Relaxed structures: P-31m Ta2N(11-2-1) on P-6m2 LiPd(0001)

1 cell of Ta2N(11-2-1) on 8 of LiPd(0001), with [1-21-3] along [5-4-10]; the film is strained by +4.6% and −1.2% in the plane and −0.9% along its normal. The learned potential PET-MAD placed the film on the substrate, for up to three pairs of terminations. DFT then relaxed up to 6 Å on each side of the interface, with the rest of the substrate held and the rest of the film rigid, and the same atoms of each slab alone.

The interface (24 Li, 15 N, 24 Pd and 30 Ta atoms), relaxed in r2SCAN+rVV10:
93
Lattice="-1.3801 7.1713 0 -6.9005 -2.3904 0 0 0 35.84" pbc="T T F"
Li -5.52 -0.007 6.657
Li -2.76 -0.007 6.657
Li -6.9 2.384 6.657
Li -4.14 2.384 6.657
Li -1.38 2.384 6.657
Li -5.52 4.774 6.657
Li -2.76 4.774 6.657
Li -1.38 7.165 6.657
Pd -6.901 -0.803 8.564
Pd -4.141 -0.803 8.564
Pd -5.521 1.588 8.564
Pd -2.76 1.588 8.564
Pd -6.901 3.978 8.564
Pd -4.141 3.978 8.564
Pd -1.38 3.978 8.564
Pd -2.76 6.369 8.564
Li -5.517 -0.001 10.62
Li -2.757 -0.001 10.62
Li -6.897 2.39 10.62
Li -4.137 2.39 10.62
Li -1.377 2.39 10.62
Li -8.277 4.78 10.62
Li -5.517 4.78 10.62
Li -2.757 4.78 10.62
Pd -4.127 -0.841 12.636
Pd -5.509 1.56 12.637
Pd -2.723 6.336 12.632
Pd -6.869 -0.834 12.663
Pd -2.739 1.557 12.655
Pd -6.878 3.941 12.694
Pd -4.114 3.969 12.664
Pd -1.353 3.957 12.666
Li -2.743 -0.164 14.599
Li -4.227 2.405 14.611
Li -1.366 2.381 14.642
Li -5.471 0.01 14.692
Li -5.569 4.734 14.732
Li -2.703 4.751 14.748
Li -1.433 7.148 14.729
Li -6.899 2.309 14.796
Pd -2.818 1.488 16.422
Pd -4.197 -0.903 16.833
Pd -6.93 -0.775 16.799
Pd -5.518 1.555 16.805
Pd -4.107 3.952 16.797
Pd -2.791 6.345 16.802
Pd -6.941 3.902 16.969
Pd -1.427 3.887 17.183
Ta -2.567 1.899 18.919
Ta -6.825 -2.076 19.01
Ta -5.259 3.393 19.015
N -1.96 -0.162 19.195
N -4.654 1.393 19.197
Ta -6.76 0.823 19.263
Ta -2.782 4.902 19.264
Ta -4.038 -0.653 19.461
N -6.405 4.813 20.205
Ta -7.366 3.146 21.166
Ta -1.857 -0.021 21.319
Ta -4.583 1.551 21.319
N -6.724 1.055 21.395
N -2.596 5.046 21.395
Ta -6.108 -1.046 21.622
Ta -1.945 2.974 21.625
Ta -4.723 4.53 21.622
N -2.888 1.339 22.632
Ta -6.598 1.311 23.542
Ta -2.443 5.285 23.541
Ta -3.845 -0.314 23.579
N -5.986 -0.772 23.733
N -4.548 4.771 23.734
Ta -1.185 1.106 23.936
Ta -3.944 2.691 23.935
Ta -6.687 4.308 23.939
N -7.655 2.662 24.883
Ta -5.846 -0.593 25.882
Ta -1.691 3.419 25.853
Ta -4.475 4.987 25.883
N -1.058 1.327 26.078
N -3.82 2.921 26.077
Ta -5.958 2.458 26.216
Ta -1.767 6.413 26.215
Ta -3.187 0.827 26.294
N -4.163 -0.862 27.218
Ta -6.533 4.603 28.05
Ta -0.966 1.452 28.21
Ta -3.761 3.071 28.208
Ta -5.321 0.531 28.337
Ta -3.755 5.996 28.34
N -5.904 2.565 28.498
Ta -1.113 4.415 28.471
N -1.71 6.509 28.501
N -2.038 2.822 29.239

The strained slab of P-31m Ta2N(11-2-1) alone (15 N and 30 Ta atoms), relaxed in r2SCAN+rVV10:
45
Lattice="-1.3801 7.1713 0 -6.9005 -2.3904 0 0 0 24" pbc="T T F"
N -2.021 -0.302 6.857
N -4.741 1.268 6.856
Ta -6.894 -2.151 6.999
Ta -2.614 1.813 7.026
Ta -5.287 3.295 6.999
Ta -6.819 0.702 7.225
Ta -2.852 4.787 7.224
Ta -4.099 -0.76 7.287
N -6.456 4.719 8.09
Ta -7.417 3.054 9.047
Ta -1.939 -0.139 9.162
Ta -4.642 1.421 9.162
N -6.793 0.947 9.289
N -2.653 4.931 9.289
Ta -6.165 -1.143 9.503
Ta -2.009 2.861 9.547
Ta -4.776 4.431 9.502
N -2.951 1.226 10.501
Ta -6.632 1.223 11.41
Ta -2.501 5.21 11.411
Ta -3.901 -0.413 11.459
N -6.041 -0.875 11.616
N -4.607 4.671 11.616
Ta -1.244 0.999 11.809
Ta -4.003 2.584 11.809
Ta -6.747 4.202 11.813
N -7.715 2.555 12.756
Ta -1.751 3.313 13.726
Ta -5.905 -0.7 13.756
Ta -4.535 4.88 13.756
N -1.117 1.221 13.952
N -3.879 2.814 13.95
Ta -6.018 2.351 14.089
Ta -1.827 6.306 14.088
Ta -3.246 0.721 14.167
N -4.223 -0.968 15.092
Ta -6.593 4.497 15.924
Ta -1.025 1.346 16.083
Ta -3.821 2.965 16.081
Ta -5.381 0.424 16.21
Ta -3.814 5.89 16.213
Ta -1.173 4.308 16.345
N -5.963 2.458 16.371
N -1.769 6.403 16.375
N -2.098 2.715 17.113

The interface (24 Li, 15 N, 24 Pd and 30 Ta atoms), relaxed in r2SCAN+rVV10:
93
Lattice="-1.3801 7.1713 0 -6.9005 -2.3904 0 0 0 35.84" pbc="T T F"
Li -5.52 -0.007 7.013
Li -2.76 -0.007 7.013
Li -6.9 2.384 7.013
Li -4.14 2.384 7.013
Li -1.38 2.384 7.013
Li -5.52 4.774 7.013
Li -2.76 4.774 7.013
Li -1.38 7.165 7.013
Pd -6.901 -0.803 8.919
Pd -4.141 -0.803 8.919
Pd -5.521 1.588 8.919
Pd -2.76 1.588 8.919
Pd -6.901 3.978 8.919
Pd -4.141 3.978 8.919
Pd -1.38 3.978 8.919
Pd -2.76 6.369 8.919
Li -5.517 -0.001 10.976
Li -2.757 -0.001 10.976
Li -6.897 2.39 10.976
Li -4.137 2.39 10.976
Li -1.377 2.39 10.976
Li -8.277 4.78 10.976
Li -5.517 4.78 10.976
Li -2.757 4.78 10.976
Pd -6.881 -0.819 13.009
Pd -4.143 -0.828 12.991
Pd -5.505 1.555 13.049
Pd -2.741 1.58 13.012
Pd -6.882 3.947 13.016
Pd -4.136 3.947 12.99
Pd -1.351 3.945 12.986
Pd -2.744 6.346 13.021
Li -2.741 4.62 14.948
Li -6.87 -2.361 15.016
Li -2.892 0.017 14.956
Li -5.503 4.785 15.037
Li -1.343 2.329 15.113
Li -6.98 2.366 15.081
Li -4.176 2.363 15.06
Li -5.568 -0.052 15.163
Pd -2.842 6.282 16.742
Pd -4.211 3.894 17.143
Pd -4.18 -0.856 17.164
Pd -2.76 1.535 17.162
Pd -1.43 3.928 17.167
Pd -6.969 3.961 17.191
Pd -6.931 -0.847 17.348
Pd -5.53 1.543 17.305
Ta -2.632 6.43 19.234
Ta -3.953 0.824 19.388
Ta -6.842 2.487 19.387
N -2.003 4.458 19.529
N -4.661 6.003 19.531
Ta -1.595 2.385 19.641
Ta -6.665 5.321 19.636
Ta -4.087 3.926 19.817
N -0.333 0.866 19.893
N -5.061 2.242 20.602
Ta -6.004 0.607 21.604
Ta -3.214 -1 21.69
Ta -1.89 4.609 21.691
N -5.336 -1.477 21.799
N -1.244 2.531 21.797
Ta -0.577 0.44 22.047
Ta -3.365 1.966 22.008
Ta -6.143 3.573 22.007
N -2.904 5.97 23.002
Ta -5.236 -1.242 23.942
Ta -1.101 2.74 23.941
Ta -3.869 4.315 23.939
N -3.212 2.224 24.128
N -6 3.831 24.127
Ta -2.591 0.124 24.315
Ta -5.334 1.742 24.319
Ta -1.212 5.71 24.316
N -6.304 0.092 25.264
Ta -0.342 0.846 26.25
Ta -3.133 2.439 26.249
Ta -5.85 4.009 26.246
N -2.469 0.348 26.46
N -7.989 3.537 26.46
Ta -4.608 -0.122 26.593
Ta -7.327 1.446 26.593
Ta -3.22 5.421 26.66
N -4.184 3.756 27.613
Ta -5.179 2.036 28.438
Ta -2.463 0.572 28.519
Ta -7.802 3.656 28.517
Ta -6.648 -0.525 28.748
Ta -2.426 3.413 28.789
Ta -5.353 5.106 28.788
N -4.552 -0.032 28.856
N -7.282 1.539 28.86

The strained slab of P-31m Ta2N(11-2-1) alone (15 N and 30 Ta atoms), relaxed in r2SCAN+rVV10:
45
Lattice="-1.3801 7.1713 0 -6.9005 -2.3904 0 0 0 24" pbc="T T F"
N -0.356 0.863 6.864
N -2.067 4.319 7.627
N -4.787 5.889 7.627
Ta -2.652 6.447 7.685
Ta -3.926 0.759 7.824
Ta -6.939 2.499 7.823
Ta -5.549 -1.789 7.913
Ta -1.434 2.211 7.912
Ta -4.138 3.873 8.033
N -5.103 2.201 8.894
Ta -3.313 -1.13 9.92
Ta -6.073 0.524 9.872
Ta -1.986 4.478 9.921
N -5.46 -1.587 10.043
N -1.306 2.389 10.042
Ta -0.676 0.306 10.28
Ta -3.427 1.926 10.265
Ta -6.179 3.515 10.266
N -2.997 5.844 11.248
Ta -5.308 -1.331 12.196
Ta -1.173 2.65 12.195
Ta -3.941 4.226 12.193
N -3.283 2.134 12.382
N -6.072 3.742 12.381
Ta -2.663 0.035 12.569
Ta -5.406 1.652 12.573
Ta -1.284 5.621 12.57
N -6.376 0.003 13.518
Ta -0.414 0.757 14.504
Ta -3.205 2.349 14.503
Ta -5.922 3.92 14.5
N -2.54 0.259 14.714
N -1.161 5.838 14.714
Ta -4.679 -0.212 14.847
Ta -7.399 1.356 14.847
Ta -3.292 5.332 14.914
N -4.256 3.667 15.867
Ta -5.251 1.946 16.691
Ta -2.535 0.483 16.773
Ta -7.873 3.567 16.771
Ta -6.72 -0.614 17.002
Ta -2.498 3.324 17.043
Ta -5.425 5.017 17.042
N -4.624 -0.121 17.11
N -7.354 1.45 17.114

The interface (24 Li, 15 N, 24 Pd and 30 Ta atoms), relaxed in r2SCAN+rVV10:
93
Lattice="-1.3801 7.1713 0 -6.9005 -2.3904 0 0 0 35.84" pbc="T T F"
Pd -6.9 -0.801 7.001
Pd -4.14 -0.801 7.001
Pd -5.52 1.589 7.001
Pd -2.76 1.589 7.001
Pd -6.9 3.98 7.001
Pd -4.14 3.98 7.001
Pd -1.38 3.98 7.001
Pd -2.76 6.37 7.001
Li -5.523 -0.007 8.979
Li -2.762 -0.007 8.979
Li -6.903 2.383 8.979
Li -4.143 2.383 8.979
Li -1.382 2.383 8.979
Li -5.523 4.774 8.979
Li -2.762 4.774 8.979
Li -1.382 7.164 8.979
Pd -6.898 -0.795 11.064
Pd -4.138 -0.795 11.064
Pd -5.518 1.596 11.064
Pd -2.757 1.596 11.064
Pd -6.898 3.986 11.064
Pd -4.138 3.986 11.064
Pd -1.377 3.986 11.064
Pd -2.757 6.376 11.064
Li -5.525 -0.011 13.073
Li -2.773 -0.015 13.143
Li -0.06 0.006 13.098
Li -6.908 2.372 13.08
Li -4.145 2.422 13.081
Li -1.414 2.405 13.081
Li -5.54 4.785 13.091
Li -2.754 4.822 13.125
Pd -6.912 -0.775 15.065
Pd -5.511 1.582 15.08
Pd -2.786 1.551 15.137
Pd -6.914 3.995 15.075
Pd -4.131 4.017 15.146
Pd -4.194 -0.802 15.233
Pd -1.413 3.95 15.17
Pd -2.763 6.381 15.38
Li -6.854 2.467 16.898
Li -4.077 2.495 17.088
Li -6.552 -2.124 17.155
Li -1.459 1.928 17.155
Li -5.441 4.612 17.191
Li -3.071 -0.267 17.404
Li -5.889 0.363 17.41
Li -2.379 4.763 17.497
N -7.014 -0.779 18.592
Ta -1.09 -0.037 19.513
N -3.212 -0.599 19.552
Ta -3.738 1.452 19.639
Ta -6.758 3.196 19.611
N -1.911 5.013 19.573
Ta -5.345 -1.107 19.79
Ta -1.212 2.929 19.776
Ta -3.968 4.56 19.895
N -4.934 2.872 20.728
Ta -5.889 1.209 21.728
Ta -3.122 -0.423 21.782
Ta -1.788 5.185 21.782
N -5.261 -0.887 21.907
N -1.116 3.095 21.901
Ta -0.484 1.015 22.109
Ta -3.244 2.608 22.114
Ta -5.998 4.19 22.116
N -2.801 6.554 23.103
Ta -0.989 3.338 24.049
Ta -3.757 4.913 24.048
Ta -5.124 -0.643 24.051
N -3.1 2.822 24.237
N -5.888 4.429 24.235
Ta -2.479 0.722 24.424
Ta -5.222 2.34 24.428
Ta -8 3.918 24.424
N -6.192 0.69 25.372
Ta -7.131 -0.946 26.358
Ta -3.021 3.037 26.357
Ta -5.738 4.607 26.355
N -2.357 0.947 26.568
N -7.877 4.136 26.569
Ta -4.496 0.476 26.701
Ta -7.215 2.044 26.702
Ta -3.108 6.019 26.768
N -4.072 4.355 27.722
Ta -5.067 2.634 28.546
Ta -2.351 1.171 28.628
Ta -7.69 4.254 28.626
Ta -6.536 0.073 28.857
Ta -2.314 4.011 28.897
Ta -5.241 5.705 28.897
N -4.44 0.567 28.965
N -7.17 2.137 28.968
